Relaxed surfaces of SnTi3O8 (Cmmm)

Miller indices refer to the conventional cell with roughly a = 6.5 Å, b = 6.5 Å, c = 6.0 Å. A slab's termination, or an adsorbate's site, needn't be the most stable one. Unless it was free, the lattice is the bulk crystal's, which may come from another functional.

A (100) slab (32 O, 4 Sn and 12 Ti atoms), relaxed in r2SCAN+rVV10+U:
48
Lattice="6.0552 0 0 0 6.5408 0 0 0 27.0609" pbc="T T F"
O 0 0 7.246
O 3.028 0 7.295
Ti 1.497 0 8.304
Ti 4.558 0 8.304
O 1.573 2.023 8.425
O 4.483 2.023 8.425
O 1.573 4.518 8.425
O 4.483 4.518 8.425
Sn 0 3.27 8.757
Ti 3.028 3.27 8.83
O 0 0 9.718
O 3.028 0 9.824
O 3.028 3.27 10.609
O 0 3.27 10.731
Ti 3.028 0 11.615
Sn 0 0 11.722
O 1.579 1.316 11.867
O 4.477 1.316 11.867
O 1.579 5.225 11.867
O 4.477 5.225 11.867
Ti 1.523 3.27 12.049
Ti 4.532 3.27 12.049
O 0 3.27 13.218
O 3.028 3.27 13.167
O 0 0 13.843
O 3.028 0 13.894
Ti 1.523 0 15.012
Ti 4.532 0 15.012
O 1.579 1.955 15.194
O 4.477 1.955 15.194
O 1.579 4.586 15.194
O 4.477 4.586 15.194
Sn 0 3.27 15.339
Ti 3.028 3.27 15.446
O 0 0 16.33
O 3.028 0 16.451
O 3.028 3.27 17.237
O 0 3.27 17.342
Ti 3.028 0 18.231
Sn 0 0 18.304
O 1.573 1.248 18.635
O 4.483 1.248 18.635
O 1.573 5.293 18.635
O 4.483 5.293 18.635
Ti 1.497 3.27 18.757
Ti 4.558 3.27 18.757
O 0 3.27 19.815
O 3.028 3.27 19.766

A (010) slab (32 O, 4 Sn and 12 Ti atoms), relaxed in r2SCAN+rVV10+U:
48
Lattice="6.0552 0 0 0 6.5403 0 0 0 27.1239" pbc="T T F"
O 1.586 0 7.221
O 4.469 0 7.221
Ti 3.028 0 8.255
Sn 0 0 8.431
O 3.028 2.049 8.513
O 0 2.076 8.508
O 0 4.464 8.508
O 3.028 4.491 8.513
Ti 1.542 3.27 8.832
Ti 4.513 3.27 8.832
O 1.532 0 9.872
O 4.523 0 9.872
O 1.547 3.27 10.626
O 4.508 3.27 10.626
Ti 1.54 0 11.691
Ti 4.515 0 11.691
O 0 1.24 11.898
O 3.028 1.289 11.86
O 0 5.301 11.898
O 3.028 5.252 11.86
Sn 0 3.27 12.025
Ti 3.028 3.27 12.127
O 1.594 3.27 13.272
O 4.462 3.27 13.272
O 1.594 0 13.852
O 4.462 0 13.852
Ti 3.028 0 14.997
Sn 0 0 15.099
O 0 2.031 15.226
O 0 4.51 15.226
O 3.028 1.981 15.264
O 3.028 4.559 15.264
Ti 1.54 3.27 15.433
Ti 4.515 3.27 15.433
O 1.547 0 16.498
O 4.508 0 16.498
O 1.532 3.27 17.252
O 4.523 3.27 17.252
Ti 1.542 0 18.292
Ti 4.513 0 18.292
O 0 1.194 18.616
O 3.028 1.221 18.611
O 0 5.347 18.616
O 3.028 5.319 18.611
Sn 0 3.27 18.693
Ti 3.028 3.27 18.869
O 1.586 3.27 19.903
O 4.469 3.27 19.903

A (110) slab (24 O, 3 Sn and 9 Ti atoms), relaxed in r2SCAN+rVV10+U with the first 12 atoms held:
36
Lattice="4.6249 0 0 0 6.0552 0 0 0 28.0876" pbc="T T F"
O 1.443 0 12.007
O 1.411 3.028 11.975
Ti 2.312 1.542 12.877
Ti 2.312 4.513 12.877
O 3.182 0 13.746
O 3.214 3.028 13.778
O 0.923 1.58 14.265
O 0.923 4.475 14.265
Sn 0 0 15.189
Ti 0 3.028 15.189
O 3.701 1.58 16.113
O 3.701 4.475 16.113
O 1.782 3.028 7.293
O 1.621 0 7.356
Ti 2.21 1.506 8.26
Ti 2.21 4.549 8.26
O 3.37 0 8.997
O 3.407 3.028 9.097
O 1.016 1.57 9.654
O 1.016 4.485 9.654
Sn 0.015 0 10.546
Ti 4.537 3.028 10.54
O 3.71 1.572 11.467
O 3.71 4.484 11.467
O 1.407 3.028 16.638
O 1.43 0 16.66
Ti 2.292 1.528 17.518
Ti 2.292 4.527 17.518
O 3.263 0 18.322
O 3.272 3.028 18.408
O 1.102 1.557 18.999
O 1.102 4.498 18.999
Sn 0.009 0 19.785
Ti 4.454 3.028 19.844
O 4.003 1.577 20.829
O 4.003 4.478 20.829
